Relaxed structures: Im-3m Cr(100) on P63/mmc InSe(0001)

5 cells of Cr(100) on 3 of InSe(0001), with [011] along [11-20]; the film is strained by +0.2% and −3.5% in the plane and +1.8% along its normal. The learned potential PET-MAD placed the film on the substrate, for up to three pairs of terminations. DFT then relaxed up to 6 Å on each side of the interface, with the rest of the substrate held and the rest of the film rigid, and the same atoms of each slab alone.

The strained slab of Im-3m Cr(100) alone (Cr40), relaxed in r2SCAN+rVV10:
40
Lattice="4.0256 0 0 -2.0128 10.4589 0 0 0 24" pbc="T T F"
Cr 1.98 1.859 6.772
Cr -0.033 3.951 6.772
Cr 1.98 6.043 6.772
Cr -0.033 8.135 6.772
Cr 1.98 10.227 6.772
Cr -0.033 1.859 8.259
Cr 1.98 3.951 8.259
Cr -0.033 6.043 8.259
Cr 1.98 8.135 8.259
Cr -0.033 10.227 8.259
Cr 1.98 1.859 9.764
Cr -0.033 3.951 9.764
Cr 1.98 6.043 9.764
Cr -0.033 8.135 9.764
Cr 1.98 10.227 9.764
Cr -0.033 1.859 11.258
Cr 1.98 3.951 11.258
Cr -0.033 6.043 11.258
Cr 1.98 8.135 11.258
Cr -0.033 10.227 11.258
Cr 1.98 1.859 12.751
Cr -0.033 3.951 12.751
Cr 1.98 6.043 12.751
Cr -0.033 8.135 12.751
Cr 1.98 10.227 12.751
Cr -0.033 1.859 14.253
Cr 1.98 3.951 14.253
Cr -0.033 6.043 14.253
Cr 1.98 8.135 14.253
Cr -0.033 10.227 14.253
Cr 1.98 1.859 15.755
Cr -0.033 3.951 15.755
Cr 1.98 6.043 15.755
Cr -0.033 8.135 15.755
Cr 1.98 10.227 15.755
Cr -0.033 1.859 17.257
Cr 1.98 3.951 17.257
Cr -0.033 6.043 17.257
Cr 1.98 8.135 17.257
Cr -0.033 10.227 17.257
